Relaxed crystal structures

Ba3SnMo4O16 (C2), relaxed in r2SCAN:
{"group": "C2", "cell": {"a": 8.098, "b": 12.755, "c": 7.7, "beta": 87.06}, "sites": [["Sn", "2a", 0, 0.0338, 0], ["Ba", "2b", 0, 0.4958, 0.5], ["Ba", "4c", 0.2688, 0.2563, 0.2412], ["Mo", "2a", 0, 0.5, 0], ["Mo", "2b", 0, 0.0073, 0.5], ["Mo", "4c", 0.2332, 0.2382, 0.7489], ["O", "4c", 0.9441, 0.5794, 0.1839], ["O", "4c", 0.1692, 0.4226, 0.0558], ["O", "4c", 0.9508, 0.0836, 0.6912], ["O", "4c", 0.17, 0.9276, 0.5462], ["O", "4c", 0.1738, 0.1599, 0.9406], ["O", "4c", 0.2943, 0.1629, 0.5638], ["O", "4c", 0.4033, 0.3114, 0.8058], ["O", "4c", 0.0682, 0.3194, 0.6933]]}

Ba4Mo3O12(SeO3) (P1), relaxed in r2SCAN:
{"group": "P1", "cell": {"a": 7.795, "b": 7.453, "c": 7.939, "alpha": 90.16, "beta": 91.19, "gamma": 59.86}, "sites": [["Ba", "1a", 0, 0, 0], ["Ba", "1a", 0.5134, -0.0067, 0.5429], ["Ba", "1a", -0.0234, 0.5192, 0.2593], ["Ba", "1a", 0.5075, 0.5004, 0.7673], ["Se", "1a", 0.5074, 0.0053, 0.018], ["Mo", "1a", 0.0095, 0.0029, 0.5033], ["Mo", "1a", 0.0162, 0.4885, 0.7607], ["Mo", "1a", 0.4966, 0.5087, 0.2607], ["O", "1a", 0.5173, 0.1368, 0.8463], ["O", "1a", 0.753, 0.8373, 0.0556], ["O", "1a", 0.4136, 0.8597, 0.9383], ["O", "1a", 0.876, 0.1619, 0.674], ["O", "1a", 1.0077, 0.1468, 0.3245], ["O", "1a", 0.2593, 0.84, 0.5673], ["O", "1a", 0.8976, 0.8553, 0.4446], ["O", "1a", 0.1534, 0.3359, 0.5883], ["O", "1a", 0.0386, 0.3409, 0.9437], ["O", "1a", 0.7658, 0.63, 0.6916], ["O", "1a", 0.1094, 0.6552, 0.8112], ["O", "1a", 0.6461, 0.3636, 0.0918], ["O", "1a", 0.514, 0.3407, 0.4257], ["O", "1a", 0.2448, 0.6486, 0.1902], ["O", "1a", 0.5897, 0.6687, 0.3339]]}

Ba8Mo8O31(O2) (P1), relaxed in r2SCAN:
{"group": "P1", "cell": {"a": 7.938, "b": 12.802, "c": 7.968, "alpha": 89.67, "beta": 90.28, "gamma": 89.88}, "sites": [["Ba", "1a", 0, 0, 0], ["Ba", "1a", 0.5012, 0.5024, 0.0064], ["Ba", "1a", -0.0018, 0.4982, 0.4991], ["Ba", "1a", 0.4986, -0.0005, 0.5033], ["Ba", "1a", 0.2507, 0.2481, 0.252], ["Ba", "1a", 0.7449, 0.7519, 0.2513], ["Ba", "1a", 0.7454, 0.2493, 0.7445], ["Ba", "1a", 0.2514, 0.7502, 0.7526], ["Mo", "1a", -0.0084, 0.5, -0.0093], ["Mo", "1a", 0.4995, 0.0006, 0.0012], ["Mo", "1a", -0.0015, -0.0004, 0.501], ["Mo", "1a", 0.4921, 0.5006, 0.5035], ["Mo", "1a", 0.2491, 0.2498, 0.7504], ["Mo", "1a", 0.7523, 0.7494, 0.7497], ["Mo", "1a", 0.7492, 0.2473, 0.2486], ["Mo", "1a", 0.2505, 0.7522, 0.2559], ["O", "1a", -0.0071, 0.6153, 0.1527], ["O", "1a", 0.8543, 0.5409, 0.1918], ["O", "1a", 0.0568, 0.5738, 0.8154], ["O", "1a", 0.1612, 0.4216, 0.0533], ["O", "1a", 0.8206, 0.424, 0.9178], ["O", "1a", 0.4434, 0.0771, 0.1772], ["O", "1a", 0.555, 0.078, 0.825], ["O", "1a", 0.6764, 0.9227, 0.0568], ["O", "1a", 0.3236, 0.9237, 0.9443], ["O", "1a", 0.9421, 0.0773, 0.6754], ["O", "1a", 0.0544, 0.0771, 0.3248], ["O", "1a", 0.1758, 0.9235, 0.5603], ["O", "1a", 0.8219, 0.922, 0.4466], ["O", "1a", 0.4385, 0.5731, 0.6848], ["O", "1a", 0.537, 0.5841, 0.3328], ["O", "1a", 0.6727, 0.4237, 0.5485], ["O", "1a", 0.3182, 0.4218, 0.4429], ["O", "1a", 0.309, 0.1734, 0.5755], ["O", "1a", 0.1938, 0.1726, 0.9271], ["O", "1a", 0.0712, 0.3251, 0.6911], ["O", "1a", 0.422, 0.3295, 0.8084], ["O", "1a", 0.8067, 0.6737, 0.5726], ["O", "1a", 0.7002, 0.6696, 0.9245], ["O", "1a", 0.5738, 0.8264, 0.6972], ["O", "1a", 0.9281, 0.8268, 0.807], ["O", "1a", 0.8043, 0.1716, 0.0716], ["O", "1a", 0.6892, 0.1705, 0.4242], ["O", "1a", 0.576, 0.3279, 0.1907], ["O", "1a", 0.9273, 0.3214, 0.3079], ["O", "1a", 0.3101, 0.6786, 0.0769], ["O", "1a", 0.1956, 0.6751, 0.433], ["O", "1a", 0.0764, 0.8327, 0.2024], ["O", "1a", 0.4266, 0.8297, 0.3121]]}

BaMoO2F4 (P1), relaxed in r2SCAN:
{"group": "P1", "cell": {"a": 4.982, "b": 4.919, "c": 4.899, "alpha": 97.24, "beta": 98.07, "gamma": 97.9}, "sites": [["Ba", "1a", 0, 0, 0], ["Mo", "1a", 0.508, 0.5134, 0.4772], ["O", "1a", 0.8003, 0.7204, 0.4317], ["O", "1a", 0.2645, 0.5678, 0.2143], ["F", "1a", 0.2076, 0.2408, 0.5902], ["F", "1a", 0.7281, 0.4018, 0.8176], ["F", "1a", 0.429, 0.7842, 0.7636], ["F", "1a", 0.5746, 0.1717, 0.2773]]}

Ba5TaMo4O9F21 (P1), relaxed in r2SCAN:
{"group": "P1", "cell": {"a": 8.911, "b": 7.449, "c": 10.448, "alpha": 69.25, "beta": 113.25, "gamma": 88.71}, "sites": [["Ba", "1a", 0, 0, 0], ["Ba", "1a", 0.3999, 0.4026, 0.1983], ["Ba", "1a", 0.8144, 0.7992, 0.4], ["Ba", "1a", 0.2115, 0.1863, 0.6035], ["Ba", "1a", 0.601, 0.598, 0.81], ["Ta", "1a", 0.3151, 0.8067, 0.4082], ["Mo", "1a", 0.697, 0.2118, 0.6026], ["Mo", "1a", 0.09, 0.6104, 0.8024], ["Mo", "1a", 0.495, 0.0139, 0.0086], ["Mo", "1a", 0.8966, 0.4132, 0.2062], ["O", "1a", 0.3615, 0.9091, 0.5458], ["O", "1a", 0.7488, 0.3159, 0.7334], ["O", "1a", 0.1445, 0.7187, 0.9305], ["O", "1a", 0.5516, 0.1178, 0.1395], ["O", "1a", 0.9573, 0.5165, 0.3374], ["F", "1a", 0.0731, 0.8704, 0.3179], ["O", "1a", 0.4837, 0.2669, 0.5171], ["O", "1a", 0.877, 0.6599, 0.7209], ["O", "1a", 0.2823, 0.0635, 0.928], ["O", "1a", 0.6835, 0.4633, 0.1299], ["F", "1a", 0.2575, 0.6867, 0.2453], ["F", "1a", 0.68, 0.0702, 0.462], ["F", "1a", 0.0789, 0.4738, 0.6614], ["F", "1a", 0.4784, 0.8755, 0.8669], ["F", "1a", 0.8714, 0.2796, 0.059], ["F", "1a", 0.5457, 0.7144, 0.4619], ["F", "1a", 0.9437, 0.1176, 0.6731], ["F", "1a", 0.3403, 0.5165, 0.8776], ["F", "1a", 0.7434, 0.9162, 0.0806], ["F", "1a", 0.1404, 0.3189, 0.2692], ["F", "1a", 0.3209, 0.5497, 0.5491], ["F", "1a", 0.7231, 0.9558, 0.7538], ["F", "1a", 0.1184, 0.3549, 0.9533], ["F", "1a", 0.5225, 0.7567, 0.1588], ["F", "1a", 0.9271, 0.155, 0.356], ["F", "1a", 0.3033, 0.0353, 0.2372], ["F", "1a", 0.7162, 0.4242, 0.4413], ["F", "1a", 0.1064, 0.8235, 0.6388], ["F", "1a", 0.5124, 0.2253, 0.8457], ["F", "1a", 0.9068, 0.6283, 0.0408]]}

Ba5Mo4SbO8F21 (P1), relaxed in r2SCAN:
{"group": "P1", "cell": {"a": 8.927, "b": 7.455, "c": 10.313, "alpha": 69.89, "beta": 113.15, "gamma": 90.2}, "sites": [["Ba", "1a", 0, 0, 0], ["Ba", "1a", 0.3978, 0.3869, 0.1957], ["Ba", "1a", 0.8032, 0.7962, 0.3965], ["Ba", "1a", 0.2007, 0.2234, 0.6], ["Ba", "1a", 0.6101, 0.5828, 0.8081], ["Sb", "1a", 0.3058, 0.8261, 0.4132], ["Mo", "1a", 0.6883, 0.2069, 0.5985], ["Mo", "1a", 0.0978, 0.621, 0.8024], ["Mo", "1a", 0.4895, 0.0023, -0.0025], ["Mo", "1a", 0.8928, 0.404, 0.206], ["O", "1a", 0.7437, 0.317, 0.7281], ["O", "1a", 0.1568, 0.7123, 0.944], ["O", "1a", 0.5504, 0.1011, 0.1343], ["O", "1a", 0.9451, 0.5018, 0.3431], ["O", "1a", 0.4768, 0.2283, 0.5295], ["O", "1a", 0.8874, 0.6731, 0.7226], ["O", "1a", 0.2784, 0.0587, 0.9152], ["O", "1a", 0.6815, 0.4468, 0.127], ["F", "1a", 0.051, 0.8509, 0.2973], ["F", "1a", 0.287, 0.6773, 0.2848], ["F", "1a", 0.6713, 0.089, 0.4425], ["F", "1a", 0.0674, 0.4938, 0.6477], ["F", "1a", 0.4668, 0.8802, 0.8404], ["F", "1a", 0.8717, 0.2775, 0.0527], ["F", "1a", 0.5558, 0.7358, 0.4868], ["F", "1a", 0.9313, 0.1302, 0.6574], ["F", "1a", 0.3403, 0.5147, 0.8745], ["F", "1a", 0.7309, 0.9112, 0.0603], ["F", "1a", 0.1388, 0.3249, 0.2712], ["F", "1a", 0.3346, 0.5486, 0.5721], ["F", "1a", 0.725, 0.9502, 0.7483], ["F", "1a", 0.1118, 0.3623, 0.9399], ["F", "1a", 0.5092, 0.7456, 0.1393], ["F", "1a", 0.9259, 0.1448, 0.3498], ["F", "1a", 0.287, 0.0409, 0.2123], ["F", "1a", 0.6875, 0.4336, 0.4336], ["F", "1a", 0.1281, 0.8335, 0.6474], ["F", "1a", 0.5121, 0.2215, 0.8415], ["F", "1a", 0.9106, 0.6216, 0.0471]]}

Ba5BiMo4O8F21 (P1), relaxed in r2SCAN:
{"group": "P1", "cell": {"a": 8.949, "b": 7.481, "c": 10.306, "alpha": 69.98, "beta": 112.66, "gamma": 90.38}, "sites": [["Ba", "1a", 0, 0, 0], ["Ba", "1a", 0.3946, 0.3894, 0.1945], ["Ba", "1a", 0.795, 0.7923, 0.3984], ["Ba", "1a", 0.2022, 0.2317, 0.6058], ["Ba", "1a", 0.6178, 0.5818, 0.8146], ["Bi", "1a", 0.2962, 0.8308, 0.416], ["Mo", "1a", 0.6851, 0.2043, 0.5991], ["Mo", "1a", 0.1012, 0.6271, 0.8017], ["Mo", "1a", 0.4901, -0.0007, -0.0027], ["Mo", "1a", 0.8941, 0.3946, 0.2131], ["O", "1a", 0.7352, 0.3198, 0.7246], ["O", "1a", 0.1574, 0.7144, 0.9451], ["O", "1a", 0.5509, 0.089, 0.1392], ["O", "1a", 0.9387, 0.4903, 0.3506], ["O", "1a", 0.4762, 0.2055, 0.5376], ["O", "1a", 0.8926, 0.6801, 0.722], ["O", "1a", 0.2803, 0.0556, 0.9171], ["O", "1a", 0.6842, 0.4333, 0.1323], ["F", "1a", 0.0326, 0.8438, 0.2895], ["F", "1a", 0.2927, 0.6744, 0.2839], ["F", "1a", 0.6751, 0.1005, 0.4389], ["F", "1a", 0.0692, 0.509, 0.6413], ["F", "1a", 0.4646, 0.8846, 0.8347], ["F", "1a", 0.8808, 0.275, 0.0576], ["F", "1a", 0.5634, 0.753, 0.5064], ["F", "1a", 0.928, 0.1415, 0.6549], ["F", "1a", 0.3416, 0.5176, 0.8765], ["F", "1a", 0.7265, 0.9141, 0.0495], ["F", "1a", 0.1425, 0.3197, 0.2848], ["F", "1a", 0.3483, 0.54, 0.5888], ["F", "1a", 0.7322, 0.9494, 0.7513], ["F", "1a", 0.1083, 0.3683, 0.9315], ["F", "1a", 0.5104, 0.7401, 0.1336], ["F", "1a", 0.9282, 0.1345, 0.3521], ["F", "1a", 0.2776, 0.0568, 0.2054], ["F", "1a", 0.6709, 0.4397, 0.4335], ["F", "1a", 0.1386, 0.8397, 0.6506], ["F", "1a", 0.5132, 0.2229, 0.8465], ["F", "1a", 0.9164, 0.614, 0.0588]]}

Ba5BiMo4O8F21 (P1), relaxed in r2SCAN:
{"group": "P1", "cell": {"a": 8.904, "b": 7.532, "c": 10.148, "alpha": 69.61, "beta": 111.61, "gamma": 90.52}, "sites": [["Ba", "1a", 0, 0, 0], ["Ba", "1a", 0.3942, 0.3883, 0.2002], ["Ba", "1a", 0.7946, 0.7927, 0.3902], ["Ba", "1a", 0.1988, 0.2392, 0.6044], ["Ba", "1a", 0.6265, 0.5771, 0.8095], ["Bi", "1a", 0.2931, 0.8133, 0.4192], ["Mo", "1a", 0.6839, 0.1866, 0.604], ["Mo", "1a", 0.101, 0.6167, 0.7954], ["Mo", "1a", 0.4851, 0.9848, 1.0033], ["Mo", "1a", 0.8893, 0.3861, 0.2101], ["O", "1a", 0.7091, 0.2722, 0.7454], ["O", "1a", 0.1299, 0.6665, 0.9545], ["O", "1a", 0.5148, 0.0517, 0.1554], ["O", "1a", 0.9043, 0.4596, 0.3554], ["O", "1a", 0.4795, 0.1608, 0.5347], ["O", "1a", 0.8933, 0.6226, 0.7151], ["O", "1a", 0.2771, -0.0073, 0.9236], ["O", "1a", 0.684, 0.3775, 0.1289], ["F", "1a", 0.038, 0.7979, 0.2881], ["F", "1a", 0.3152, 0.7092, 0.2626], ["F", "1a", 0.7179, 0.1095, 0.4456], ["F", "1a", 0.1023, 0.5676, 0.6061], ["F", "1a", 0.5073, 0.8991, 0.8419], ["F", "1a", 0.9186, 0.3155, 0.0423], ["F", "1a", 0.5625, 0.7863, 0.5028], ["F", "1a", 0.9325, 0.1894, 0.6646], ["F", "1a", 0.3458, 0.5758, 0.855], ["F", "1a", 0.7316, 0.9738, 0.0624], ["F", "1a", 0.1409, 0.3764, 0.2849], ["F", "1a", 0.3808, 0.5109, 0.5705], ["F", "1a", 0.7634, 0.9257, 0.7439], ["F", "1a", 0.1479, 0.3437, 0.8973], ["F", "1a", 0.5462, 0.7155, 0.1312], ["F", "1a", 0.9598, 0.1189, 0.3359], ["F", "1a", 0.2463, 0.0781, 0.2176], ["F", "1a", 0.6514, 0.4384, 0.4477], ["F", "1a", 0.1106, 0.8687, 0.6627], ["F", "1a", 0.4748, 0.2364, 0.859], ["F", "1a", 0.876, 0.636, 0.0611]]}

Ba2Mo2O4(OH)F7 (P1), relaxed in r2SCAN:
{"group": "P1", "cell": {"a": 6.503, "b": 6.538, "c": 6.472, "alpha": 70.07, "beta": 69.3, "gamma": 70.97}, "sites": [["Ba", "1a", 0, 0, 0], ["Ba", "1a", 0.5161, 0.4818, 0.4827], ["Mo", "1a", 0.2902, 0.2279, 0.2225], ["Mo", "1a", 0.7953, 0.7233, 0.7261], ["O", "1a", 0.5599, 0.1409, 0.2553], ["O", "1a", 0.0661, 0.6566, 0.7437], ["O", "1a", 0.3339, 0.2388, 0.9412], ["O", "1a", 0.8231, 0.7342, 0.4498], ["O", "1a", 0.261, 0.5432, 0.1787], ["H", "1a", 0.3537, 0.608, 0.027], ["F", "1a", 0.946, 0.2914, 0.2581], ["F", "1a", 0.4431, 0.7812, 0.7811], ["F", "1a", 0.1656, 0.2363, 0.5579], ["F", "1a", 0.6765, 0.7299, 0.0605], ["F", "1a", 0.7455, 0.0378, 0.6895], ["F", "1a", 0.2384, 0.924, 0.3319], ["F", "1a", 0.7478, 0.4223, 0.8409]]}

Ba2Mo2O3(O2)F8 (P1), relaxed in r2SCAN:
{"group": "P1", "cell": {"a": 6.683, "b": 6.648, "c": 6.705, "alpha": 67.95, "beta": 67.57, "gamma": 69.38}, "sites": [["Ba", "1a", 0, 0, 0], ["Ba", "1a", 0.5136, 0.5453, 0.5119], ["Mo", "1a", 0.227, 0.2611, 0.2256], ["Mo", "1a", 0.7711, 0.7686, 0.7445], ["O", "1a", 0.4606, 0.37, 0.2175], ["O", "1a", 0.5328, 0.1373, 0.2335], ["O", "1a", 0.045, 0.7302, 0.7255], ["O", "1a", 0.2648, 0.3077, 0.9467], ["O", "1a", 0.7803, 0.8136, 0.4732], ["F", "1a", 0.0789, 0.5677, 0.2293], ["F", "1a", 0.9116, 0.2592, 0.2905], ["F", "1a", 0.4341, 0.7884, 0.8274], ["F", "1a", 0.1365, 0.1895, 0.5616], ["F", "1a", 0.6897, 0.7329, 0.0802], ["F", "1a", 0.6837, 0.0796, 0.7389], ["F", "1a", 0.252, 0.9388, 0.2826], ["F", "1a", 0.7816, 0.4542, 0.8217]]}

Ba4PbMo5O10F20 (P1), relaxed in r2SCAN:
{"group": "P1", "cell": {"a": 8.89, "b": 7.451, "c": 10.416, "alpha": 69, "beta": 113.31, "gamma": 89.44}, "sites": [["Pb", "1a", -0.0315, 0.0329, 0.0064], ["Ba", "1a", 0.4037, 0.3973, 0.1985], ["Ba", "1a", 0.7976, 0.8028, 0.4067], ["Ba", "1a", 0.1993, 0.1987, 0.6008], ["Ba", "1a", 0.5954, 0.6008, 0.7953], ["Mo", "1a", 0.2898, 0.8149, 0.3967], ["Mo", "1a", 0.6932, 0.2103, 0.6034], ["Mo", "1a", 0.092, 0.6086, 0.8059], ["Mo", "1a", 0.4886, 0.0147, -0.0014], ["Mo", "1a", 0.8938, 0.4202, 0.2033], ["O", "1a", 0.3363, 0.9195, 0.5273], ["O", "1a", 0.7606, 0.2946, 0.7481], ["O", "1a", 0.1509, 0.7141, 0.9352], ["O", "1a", 0.5563, 0.1152, 0.1321], ["O", "1a", 0.946, 0.5219, 0.335], ["O", "1a", 0.0753, 0.8741, 0.2998], ["O", "1a", 0.4806, 0.265, 0.5277], ["O", "1a", 0.8784, 0.6547, 0.7275], ["O", "1a", 0.2778, 0.0663, 0.9241], ["O", "1a", 0.6806, 0.4627, 0.1218], ["F", "1a", 0.2977, 0.6608, 0.2758], ["F", "1a", 0.6576, 0.0924, 0.4439], ["F", "1a", 0.071, 0.4717, 0.661], ["F", "1a", 0.4679, 0.8802, 0.854], ["F", "1a", 0.8652, 0.2798, 0.0504], ["F", "1a", 0.5433, 0.7217, 0.4866], ["F", "1a", 0.9286, 0.1223, 0.6469], ["F", "1a", 0.3389, 0.5147, 0.8734], ["F", "1a", 0.7415, 0.9317, 0.0546], ["F", "1a", 0.1349, 0.3228, 0.2648], ["F", "1a", 0.3078, 0.5618, 0.5482], ["F", "1a", 0.7161, 0.9486, 0.7422], ["F", "1a", 0.1208, 0.3513, 0.9588], ["F", "1a", 0.5297, 0.7557, 0.1506], ["F", "1a", 0.9221, 0.1584, 0.3492], ["F", "1a", 0.3219, 0.0236, 0.2422], ["F", "1a", 0.7039, 0.4367, 0.4436], ["F", "1a", 0.1048, 0.8227, 0.639], ["F", "1a", 0.5009, 0.231, 0.8328], ["F", "1a", 0.9089, 0.629, 0.0396]]}

Ba2Mo2O4(OH)F7 (P-1), relaxed in r2SCAN:
{"group": "P-1", "cell": {"a": 7.602, "b": 9.781, "c": 6.487, "alpha": 101.62, "beta": 89.66, "gamma": 90.79}, "sites": [["Ba", "2i", 0.2257, -0.0021, 0.7535], ["Ba", "2i", 0.2448, 0.4971, 0.7353], ["Mo", "2i", 0.2764, 0.2628, 0.2318], ["Mo", "2i", 0.2822, 0.7631, 0.2362], ["O", "2i", 0.4532, 0.357, 0.3534], ["O", "2i", 0.2874, 0.2901, 0.9774], ["O", "2i", 0.1034, 0.4059, 0.3306], ["O", "2i", 0.4505, 0.8662, 0.3531], ["O", "2i", 0.2839, 0.7848, 0.9799], ["H", "2i", 0.1204, 0.4848, 0.2588], ["F", "2i", 0.0701, 0.1232, 0.129], ["F", "2i", 0.2093, 0.2067, 0.5075], ["F", "2i", 0.4002, 0.0854, 0.1617], ["F", "2i", 0.0784, 0.6137, 0.1392], ["F", "2i", 0.2158, 0.7082, 0.5109], ["F", "2i", 0.0989, 0.8957, 0.3324], ["F", "2i", 0.4098, 0.5905, 0.1758]]}

Ba2Mo2O4(OH)F7 (P1), relaxed in r2SCAN:
{"group": "P1", "cell": {"a": 4.95, "b": 5.143, "c": 9.914, "alpha": 91.73, "beta": 89.69, "gamma": 95.12}, "sites": [["Ba", "1a", 0.5, 0.5, 0.25], ["Ba", "1a", 0.5306, 0.5102, 0.7756], ["Mo", "1a", 0.0022, -0.0297, 0.9997], ["Mo", "1a", -0.1484, 1.0862, 0.5126], ["O", "1a", 0.2583, 0.2159, -0.0112], ["O", "1a", 0.0892, 0.7316, 0.8845], ["O", "1a", 0.0902, 0.8225, 0.1703], ["O", "1a", 0.0638, 0.8493, 0.4878], ["O", "1a", 0.6217, 0.961, 0.6294], ["H", "1a", 0.064, 0.9451, 0.2448], ["F", "1a", 0.6332, 0.7252, 0.0187], ["F", "1a", 0.7804, 0.191, 0.1183], ["F", "1a", 0.7742, 0.1188, 0.868], ["F", "1a", 0.6322, 0.4166, 0.5071], ["F", "1a", 0.0444, 0.2941, 0.3593], ["F", "1a", 0.6118, 0.9819, 0.3598], ["F", "1a", 0.0667, 0.3111, 0.638]]}
